Relaxed structures from a DFT study of Zn on Ge's site at the 90° Shockley partial in Ge (Fd-3m)

They can include metastable forms and reference structures, such as a clean host or a free molecule. Learned potentials proposed many of the starting structures, and made any amorphous part.

The defect in the dipole's cell (Ge575Zn, charge -1, net moment 1 μB), relaxed in r2SCAN:
576
Lattice="19.6782 -19.7375 0.0104 21.9969 19.7375 -0.0297 0 0 16.0607" pbc="T T T"
Ge 20.504 -16.855 0.014
Ge 22.786 -16.017 0.013
Ge 22.692 -13.558 0.009
Ge 18.044 -12.742 0.011
Ge 24.972 -12.691 0.007
Ge 11.001 -10.326 0.009
Ge 18.018 -10.272 0.007
Ge 24.946 -10.247 0.004
Ge 20.34 -9.45 0.007
Ge 20.375 -6.986 0.007
Ge 27.27 -6.987 -0.005
Ge 15.727 -6.164 0.001
Ge 22.699 -6.159 0.004
Ge 29.576 -6.184 0.018
Ge 8.613 -6.15 0.006
Ge 36.332 -3.808 -0.011
Ge 15.833 -3.692 0.002
Ge 22.81 -3.697 0.005
Ge 29.613 -3.738 0.025
Ge 3.831 -2.877 0.02
Ge 18.206 -2.88 0.002
Ge 25.141 -2.867 -0.003
Ge 18.523 -0.426 0.009
Ge 1.129 0.415 0.032
Ge 20.858 0.417 -0.011
Ge 7.672 2.919 -0.005
Ge 21.151 2.871 0.001
Ge 14.356 3.02 0.016
Ge 23.497 3.7 -0.002
Ge 37.826 3.694 -0.003
Ge 16.658 3.764 0.003
Ge 30.626 6.04 0.02
Ge 16.721 6.202 0.007
Ge 23.611 6.162 -0.002
Ge 19.028 7.004 -0.001
Ge 25.954 6.969 -0.003
Ge 25.984 9.439 -0.003
Ge 12.158 9.463 -0.013
Ge 19.05 9.453 0.003
Ge 14.459 10.256 0.023
Ge 21.354 10.28 -0.007
Ge 28.318 10.255 0.006
Ge 21.318 12.738 -0.008
Ge 28.29 12.734 -0.007
Ge 16.727 13.498 -0.011
Ge 23.623 13.563 -0.011
Ge 23.525 16.025 -0.013
Ge 18.902 16.832 -0.012
Ge 3.494 -0.412 0.081
Ge 7.95 0.449 0.071
Ge 14.434 12.691 0.056
Ge 31.922 -2.98 0.161
Ge 13.924 0.641 0.274
Ge 32.508 -0.64 0.671
Ge 11.603 0.649 1.304
Ge 34.808 -0.638 1.733
Ge 11.04 3.002 1.841
Ge 12.196 -6.089 1.941
Ge 12.233 -3.582 1.874
Ge 24.339 0.41 1.939
Ge 8.715 7.071 1.938
Ge 17.051 -16.855 2.02
Ge 19.344 -16.017 2.026
Ge 19.23 -13.558 2.015
Ge 26.123 -13.524 1.999
Ge 14.492 -12.808 2.01
Ge 21.533 -12.732 2.014
Ge 14.496 -10.309 2.006
Ge 21.501 -10.273 2.011
Ge 28.377 -10.243 1.983
Ge 16.834 -9.469 2.017
Ge 30.69 -9.488 2.004
Ge 9.836 -9.45 2.018
Ge 23.804 -9.436 2.013
Ge 30.685 -7.067 2.01
Ge 16.873 -6.987 2.02
Ge 23.835 -6.983 2.011
Ge 9.843 -6.938 2.009
Ge 19.218 -6.171 2.017
Ge 26.145 -6.163 2.004
Ge 5.034 -3.689 2.033
Ge 19.328 -3.702 2.021
Ge 26.24 -3.708 2.006
Ge 35.23 -3.026 2.016
Ge 21.677 -2.874 2.01
Ge 28.552 -2.902 2.042
Ge 7.357 -2.828 2.042
Ge 14.677 -2.818 1.987
Ge 21.969 -0.418 1.992
Ge 28.823 -0.441 1.959
Ge 17.491 0.422 2.039
Ge 39.373 0.418 1.99
Ge 4.265 2.888 2.014
Ge 17.716 2.881 2.015
Ge 24.64 2.865 2.004
Ge 34.152 3.507 1.971
Ge 27.025 3.645 1.994
Ge 20.037 3.703 2.01
Ge 6.509 3.771 1.98
Ge 13.269 3.899 1.996
Ge 34.147 6.033 1.977
Ge 27.124 6.126 1.999
Ge 20.146 6.161 2.008
Ge 13.297 6.305 2.011
Ge 29.488 6.922 2.027
Ge 15.607 7.035 2.014
Ge 22.466 6.992 2.004
Ge 29.501 9.423 2.017
Ge 15.612 9.464 2.026
Ge 22.501 9.455 2.005
Ge 17.907 10.276 2.01
Ge 24.823 10.278 2.001
Ge 17.869 12.72 2.012
Ge 24.797 12.746 2
Ge 20.156 13.554 2.002
Ge 27.117 13.579 2.001
Ge 20.055 16.005 1.995
Ge 22.334 16.847 1.994
Ge 22.019 19.309 2.004
Ge 32.975 -6.28 2.104
Ge 15.177 -0.386 2.085
Ge 4.67 0.436 2.087
Ge 31.664 2.785 2.082
Ge 32.96 -3.856 2.164
Ge 7.084 -0.356 2.196
Ge 31.122 0.36 2.407
Ge 11.74 -0.358 3.607
Ge 35.763 0.351 3.832
Ge 11.13 -2.768 3.909
Ge 38.176 -0.437 3.939
Ge 27.673 0.384 3.937
Ge 9.887 3.856 3.862
Ge 9.871 6.28 3.923
Ge 20.516 -16.85 4.032
Ge 22.794 -16.009 4.033
Ge 15.719 -13.59 4.014
Ge 22.689 -13.558 4.023
Ge 18.04 -12.755 4.021
Ge 24.976 -12.725 4.017
Ge 11.001 -10.316 4.022
Ge 18.017 -10.286 4.019
Ge 24.939 -10.281 4.015
Ge 20.339 -9.461 4.019
Ge 27.231 -9.46 3.999
Ge 13.33 -9.439 4.005
Ge 20.376 -6.998 4.018
Ge 27.236 -7.032 4.01
Ge 13.349 -6.932 3.984
Ge 29.546 -6.298 4.015
Ge 22.696 -6.164 4.017
Ge 8.683 -6.061 4.028
Ge 15.71 -6.135 4.025
Ge 29.574 -3.892 4.027
Ge 36.338 -3.777 4.049
Ge 15.788 -3.651 4.034
Ge 22.804 -3.706 4.014
Ge 8.671 -3.538 4.022
Ge 3.802 -2.885 4.03
Ge 18.182 -2.865 4.03
Ge 25.127 -2.879 4.01
Ge 3.477 -0.422 4.037
Ge 25.357 -0.422 3.984
Ge 1.152 0.425 4.013
Ge 20.872 0.415 4.035
Ge 28.16 2.819 4.032
Ge 35.473 2.824 3.961
Ge 14.29 2.909 3.981
Ge 21.155 2.872 4.019
Ge 7.622 3.018 4.014
Ge 16.601 3.711 4.017
Ge 23.498 3.699 4.008
Ge 37.801 3.677 3.983
Ge 16.697 6.165 4.02
Ge 23.619 6.167 4.008
Ge 32.994 6.909 4
Ge 19.008 6.981 4.013
Ge 25.964 6.981 4
Ge 12.159 7.075 4.015
Ge 19.038 9.433 4.013
Ge 12.152 9.495 4.023
Ge 26 9.46 4.005
Ge 14.467 10.245 4.043
Ge 21.341 10.27 4.012
Ge 28.339 10.298 4.012
Ge 21.308 12.727 4.01
Ge 28.336 12.793 4.005
Ge 16.723 13.519 4.03
Ge 23.61 13.554 4.005
Ge 23.505 16.011 4
Ge 18.903 16.847 4.001
Ge 18.501 -0.411 4.087
Ge 14.033 0.445 4.064
Ge 30.612 3.563 4.144
Ge 30.635 6.072 4.071
Ge 14.45 12.668 4.079
Ge 31.804 -2.997 4.185
Ge 8.05 0.629 4.298
Ge 31.242 -0.642 4.716
Ge 10.36 0.64 5.341
Ge 28.922 -0.635 5.755
Ge 39.351 0.409 5.944
Ge 10.921 2.983 5.871
Ge 17.011 -16.865 6.029
Ge 19.317 -16.031 6.034
Ge 19.219 -13.569 6.033
Ge 26.122 -13.508 6.039
Ge 14.545 -12.752 6.025
Ge 21.524 -12.743 6.032
Ge 14.522 -10.271 6.012
Ge 21.49 -10.284 6.03
Ge 28.385 -10.253 6.002
Ge 9.836 -9.452 6.034
Ge 16.855 -9.452 6.024
Ge 23.794 -9.455 6.023
Ge 30.685 -9.456 6.039
Ge 16.889 -6.981 6.022
Ge 23.817 -7.007 6.026
Ge 30.681 -7.034 6.047
Ge 9.842 -6.946 6.032
Ge 19.23 -6.168 6.024
Ge 26.123 -6.199 6.019
Ge 12.19 -6.097 6.008
Ge 26.186 -3.762 6.022
Ge 5.016 -3.707 6.027
Ge 19.343 -3.705 6.024
Ge 12.22 -3.592 5.984
Ge 28.489 -3.014 6.01
Ge 21.691 -2.873 6.023
Ge 35.172 -2.92 6.032
Ge 7.32 -2.824 6.019
Ge 21.989 -0.42 6.035
Ge 34.895 -0.449 5.958
Ge 24.324 0.424 6.015
Ge 4.275 2.901 6.027
Ge 17.696 2.873 6.029
Ge 24.63 2.878 6.021
Ge 13.23 3.744 5.998
Ge 20.024 3.696 6.02
Ge 27.005 3.683 6.019
Ge 34.312 3.654 6.019
Ge 6.523 3.795 6.043
Ge 34.221 6.132 6.01
Ge 13.265 6.191 6.008
Ge 20.14 6.158 6.02
Ge 27.108 6.155 6.019
Ge 15.573 6.989 6.029
Ge 22.464 6.984 6.015
Ge 29.466 6.96 6.046
Ge 8.731 7.051 5.957
Ge 15.595 9.429 6.046
Ge 22.498 9.447 6.016
Ge 29.494 9.449 6.025
Ge 17.898 10.244 6.022
Ge 24.82 10.268 6.012
Ge 17.873 12.687 6.02
Ge 24.79 12.735 6.009
Ge 20.151 13.555 6.015
Ge 27.107 13.567 6.009
Ge 20.06 16.014 6.011
Ge 22.341 16.852 6.009
Ge 22.039 19.319 5.983
Ge 32.98 -6.261 6.091
Ge 32.953 -3.838 6.148
Ge 14.631 -2.817 6.067
Ge 6.806 -0.385 6.128
Ge 4.503 0.433 6.067
Ge 17.318 0.427 6.096
Ge 31.983 2.8 6.133
Ge 14.893 -0.348 6.203
Ge 32.614 0.387 6.442
Ge 10.229 -0.39 7.62
Ge 10.852 -2.805 7.916
Ge 27.955 0.35 7.862
Ge 36.038 0.381 7.934
Ge 9.889 3.844 7.912
Ge 20.509 -16.854 8.041
Ge 22.79 -16.016 8.041
Ge 15.728 -13.57 8.042
Ge 22.694 -13.558 8.039
Ge 18.047 -12.741 8.042
Ge 24.973 -12.69 8.037
Ge 11.004 -10.307 8.045
Ge 18.018 -10.272 8.039
Ge 24.947 -10.247 8.034
Ge 13.34 -9.462 8.023
Ge 20.34 -9.45 8.037
Ge 27.249 -9.427 8.01
Ge 13.375 -6.972 8
Ge 20.375 -6.986 8.038
Ge 27.271 -6.986 8.027
Ge 15.729 -6.162 8.032
Ge 22.699 -6.16 8.035
Ge 29.578 -6.183 8.05
Ge 8.613 -6.148 8.038
Ge 36.324 -3.795 8.014
Ge 8.53 -3.671 8.027
Ge 15.834 -3.691 8.033
Ge 22.809 -3.698 8.036
Ge 18.206 -2.88 8.032
Ge 25.141 -2.871 8.028
Ge 18.523 -0.426 8.04
Ge 25.528 -0.426 7.962
Ge 38.342 -0.434 7.988
Ge 20.858 0.417 8.021
Ge 28.204 2.821 7.988
Ge 35.513 2.82 8.042
Ge 7.674 2.919 8.026
Ge 21.144 2.871 8.028
Ge 14.354 3.02 8.048
Ge 23.487 3.702 8.025
Ge 37.822 3.698 8.025
Ge 16.656 3.765 8.035
Ge 30.641 6.085 8.04
Ge 16.72 6.202 8.038
Ge 23.606 6.164 8.026
Ge 9.864 6.266 7.967
Ge 32.995 6.923 8.021
Ge 12.162 7.041 8.01
Ge 19.026 7.004 8.03
Ge 25.948 6.976 8.028
Ge 25.981 9.445 8.024
Ge 12.158 9.463 8.019
Ge 19.049 9.452 8.033
Ge 21.352 10.281 8.024
Ge 28.313 10.267 8.033
Ge 21.318 12.739 8.022
Ge 28.288 12.742 8.02
Ge 16.723 13.507 8.017
Ge 23.622 13.565 8.019
Ge 23.525 16.025 8.017
Ge 18.897 16.835 8.016
Ge 29.615 -3.736 8.06
Ge 3.831 -2.875 8.051
Ge 3.496 -0.412 8.112
Ge 1.131 0.416 8.061
Ge 7.951 0.45 8.101
Ge 30.625 3.58 8.063
Ge 14.46 10.255 8.054
Ge 14.435 12.689 8.087
Ge 31.925 -2.971 8.19
Ge 13.924 0.641 8.305
Ge 32.484 -0.627 8.73
Ge 11.603 0.649 9.335
Ge 34.8 -0.629 9.771
Ge 12.234 -3.582 9.905
Ge 11.04 3.002 9.873
Ge 17.057 -16.854 10.046
Ge 19.348 -16.016 10.048
Ge 19.231 -13.557 10.047
Ge 26.123 -13.523 10.029
Ge 14.494 -12.806 10.049
Ge 21.535 -12.73 10.044
Ge 14.497 -10.307 10.04
Ge 21.502 -10.272 10.041
Ge 28.377 -10.242 10.014
Ge 16.835 -9.468 10.049
Ge 30.69 -9.486 10.035
Ge 23.805 -9.435 10.043
Ge 30.684 -7.065 10.044
Ge 23.836 -6.982 10.042
Ge 9.844 -6.936 10.041
Ge 19.218 -6.17 10.047
Ge 26.146 -6.161 10.035
Ge 12.196 -6.088 9.973
Ge 26.242 -3.707 10.039
Ge 35.224 -3.021 10.043
Ge 21.678 -2.873 10.041
Ge 14.677 -2.818 10.018
Ge 21.973 -0.418 10.022
Ge 28.82 -0.438 10.003
Ge 24.345 0.41 9.972
Ge 39.371 0.417 10.019
Ge 4.265 2.888 10.044
Ge 17.716 2.881 10.046
Ge 24.645 2.866 10.015
Ge 34.157 3.512 10.045
Ge 27.03 3.647 10.016
Ge 20.037 3.703 10.041
Ge 6.509 3.771 10.01
Ge 13.268 3.899 10.029
Ge 34.15 6.037 10.03
Ge 27.124 6.13 10.019
Ge 20.146 6.161 10.037
Ge 13.297 6.305 10.042
Ge 15.607 7.035 10.046
Ge 22.466 6.993 10.035
Ge 8.715 7.072 9.969
Ge 29.5 9.43 10.033
Ge 22.501 9.456 10.034
Ge 17.906 10.277 10.039
Ge 24.823 10.279 10.032
Ge 17.869 12.721 10.037
Ge 24.797 12.746 10.03
Ge 20.156 13.554 10.031
Ge 27.118 13.579 10.032
Ge 20.055 16.006 10.023
Ge 22.334 16.847 10.022
Ge 22.018 19.31 10.031
Ge 9.837 -9.447 10.056
Ge 16.874 -6.986 10.051
Ge 32.975 -6.278 10.132
Ge 5.035 -3.689 10.064
Ge 19.329 -3.701 10.051
Ge 28.553 -2.899 10.076
Ge 7.357 -2.828 10.072
Ge 15.177 -0.385 10.115
Ge 4.671 0.436 10.118
Ge 17.491 0.422 10.069
Ge 29.485 6.934 10.061
Ge 15.612 9.464 10.057
Ge 32.956 -3.854 10.197
Ge 7.085 -0.356 10.226
Ge 31.669 2.802 10.161
Ge 31.108 0.375 10.469
Ge 11.74 -0.358 11.638
Ge 11.129 -2.768 11.94
Ge 35.763 0.35 11.881
Ge 9.885 3.856 11.893
Ge 24.977 -12.723 12.047
Ge 24.94 -10.278 12.046
Ge 20.34 -9.459 12.049
Ge 27.233 -9.456 12.029
Ge 13.327 -9.44 12.039
Ge 20.377 -6.996 12.049
Ge 27.239 -7.026 12.042
Ge 13.349 -6.933 12.015
Ge 29.549 -6.287 12.048
Ge 22.697 -6.161 12.048
Ge 22.807 -3.703 12.045
Ge 25.129 -2.873 12.041
Ge 25.37 -0.416 12.018
Ge 38.173 -0.44 11.967
Ge 1.15 0.424 12.041
Ge 27.681 0.408 11.978
Ge 28.174 2.847 12.039
Ge 35.499 2.827 12.028
Ge 14.292 2.909 12.012
Ge 21.164 2.872 12.044
Ge 7.62 3.018 12.045
Ge 16.604 3.711 12.048
Ge 23.511 3.697 12.033
Ge 37.818 3.674 12.006
Ge 23.623 6.165 12.035
Ge 9.871 6.28 11.953
Ge 19.009 6.981 12.043
Ge 25.969 6.976 12.032
Ge 12.159 7.075 12.046
Ge 19.04 9.434 12.042
Ge 26.003 9.456 12.033
Ge 21.343 10.269 12.042
Ge 28.343 10.29 12.042
Ge 21.308 12.727 12.039
Ge 28.337 12.787 12.034
Ge 23.611 13.553 12.035
Ge 23.505 16.011 12.03
Ge 18.905 16.846 12.029
Ge 20.514 -16.85 12.06
Ge 22.793 -16.009 12.061
Ge 15.72 -13.592 12.052
Ge 22.689 -13.556 12.053
Ge 18.041 -12.754 12.052
Ge 11.001 -10.327 12.057
Ge 18.019 -10.285 12.051
Ge 8.683 -6.062 12.06
Ge 15.71 -6.135 12.056
Ge 29.581 -3.876 12.063
Ge 36.34 -3.781 12.073
Ge 15.789 -3.651 12.064
Ge 8.67 -3.539 12.053
Ge 3.802 -2.887 12.061
Ge 18.183 -2.864 12.06
Ge 3.476 -0.422 12.066
Ge 18.503 -0.41 12.117
Ge 14.034 0.445 12.094
Ge 20.876 0.416 12.065
Ge 30.617 6.054 12.079
Ge 16.699 6.166 12.051
Ge 32.979 6.896 12.051
Ge 12.153 9.495 12.053
Ge 14.467 10.247 12.073
Ge 14.45 12.671 12.108
Ge 16.725 13.515 12.055
Ge 31.813 -2.977 12.21
Ge 30.604 3.567 12.229
Ge 8.049 0.629 12.329
Ge 31.301 -0.606 12.787
Ge 10.359 0.64 13.371
Ge 28.95 -0.605 13.794
Ge 10.921 2.983 13.901
Ge 14.523 -10.274 14.042
Ge 28.384 -10.252 14.032
Ge 26.125 -6.192 14.049
Ge 12.189 -6.099 14.038
Ge 12.22 -3.593 14.014
Ge 28.495 -2.987 14.041
Ge 7.319 -2.825 14.049
Ge 34.89 -0.489 13.998
Ge 24.326 0.426 14.045
Ge 39.351 0.406 13.974
Ge 34.244 3.574 14.032
Ge 13.23 3.744 14.028
Ge 20.034 3.696 14.049
Ge 27.012 3.677 14.047
Ge 27.115 6.149 14.049
Ge 34.223 6.072 14.038
Ge 13.266 6.191 14.038
Ge 22.469 6.981 14.045
Ge 8.73 7.051 13.988
Ge 22.502 9.445 14.046
Ge 24.824 10.263 14.043
Ge 17.874 12.686 14.049
Ge 24.791 12.731 14.04
Ge 20.153 13.554 14.045
Ge 27.109 13.56 14.04
Ge 20.06 16.012 14.041
Ge 22.342 16.851 14.039
Ge 22.037 19.319 14.012
Ge 17.015 -16.865 14.06
Ge 19.319 -16.032 14.065
Ge 19.219 -13.569 14.063
Ge 26.121 -13.507 14.069
Ge 14.53 -12.756 14.054
Ge 21.524 -12.742 14.062
Ge 21.491 -10.283 14.06
Ge 9.834 -9.458 14.064
Ge 16.854 -9.451 14.055
Ge 23.795 -9.453 14.053
Ge 30.685 -9.456 14.068
Ge 9.842 -6.95 14.063
Ge 16.89 -6.979 14.052
Ge 23.819 -7.003 14.056
Ge 30.681 -7.032 14.077
Ge 32.981 -6.258 14.119
Ge 19.231 -6.166 14.055
Ge 26.194 -3.753 14.053
Ge 5.016 -3.711 14.058
Ge 19.344 -3.703 14.054
Ge 21.691 -2.871 14.054
Ge 35.189 -2.944 14.065
Ge 14.631 -2.818 14.097
Ge 21.992 -0.418 14.065
Ge 4.501 0.432 14.098
Ge 17.32 0.428 14.126
Zn 31.929 2.8 14.14
Ge 4.27 2.901 14.058
Ge 17.703 2.874 14.059
Ge 24.639 2.88 14.051
Ge 6.52 3.794 14.073
Ge 20.144 6.159 14.05
Ge 29.475 6.945 14.077
Ge 15.574 6.99 14.059
Ge 15.595 9.431 14.076
Ge 29.495 9.434 14.057
Ge 17.899 10.244 14.051
Ge 32.954 -3.833 14.174
Ge 6.804 -0.385 14.158
Ge 14.894 -0.348 14.233
Ge 32.692 0.468 14.498
Ge 10.228 -0.391 15.65
Ge 10.852 -2.806 15.946
Ge 27.949 0.373 15.892
Ge 9.888 3.844 15.942
Ge 27.248 -9.428 16.04
Ge 13.374 -6.976 16.029
Ge 25.53 -0.422 15.992
Ge 38.346 -0.438 16.021
Ge 36.049 0.376 15.958
Ge 28.201 2.843 16.042
Ge 35.523 2.821 16.024
Ge 30.612 3.537 16.029
Ge 9.863 6.267 15.997
Ge 32.978 6.899 16.03
Ge 12.162 7.04 16.04
Ge 15.726 -13.574 16.064
Ge 13.335 -9.468 16.05
Ge 8.529 -3.672 16.058
